Relaxed structures from a DFT study of a free-standing (110) film of 11 cation layers cut from zinc blende (F-43m) GaN; indexed on a 4.5 × 4.5 × 4.5 Å cell, bare

They can include metastable forms, forms that only their symmetry keeps from distorting, and reference structures, such as a clean host or a free molecule. Many lattices were held, and may come from another functional. Learned potentials proposed many of the starting structures, and made any amorphous part.

A film (11 Ga and 11 N atoms), relaxed in r2SCAN+rVV10:
22
Lattice="3.1827 0 0 0 4.501 0 0 0 30" pbc="T T F"
N 1.593 3.372 7.022
Ga 0.001 4.277 7.253
N 0.001 1.128 8.632
Ga 1.592 2.232 8.592
N 1.592 3.36 10.226
Ga 0.001 4.486 10.245
N 0 1.117 11.823
Ga 1.592 2.242 11.815
N 1.591 3.364 13.41
Ga 0 4.488 13.412
N 0 1.114 15
Ga 1.591 2.238 15
N 1.591 3.364 16.59
Ga 0 4.488 16.588
N 0 1.117 18.177
Ga 1.591 2.242 18.185
N 1.591 3.36 19.774
Ga 0 4.486 19.754
N 0 1.128 21.368
Ga 1.591 2.231 21.408
Ga 0 4.276 22.747
N 1.591 3.372 22.978
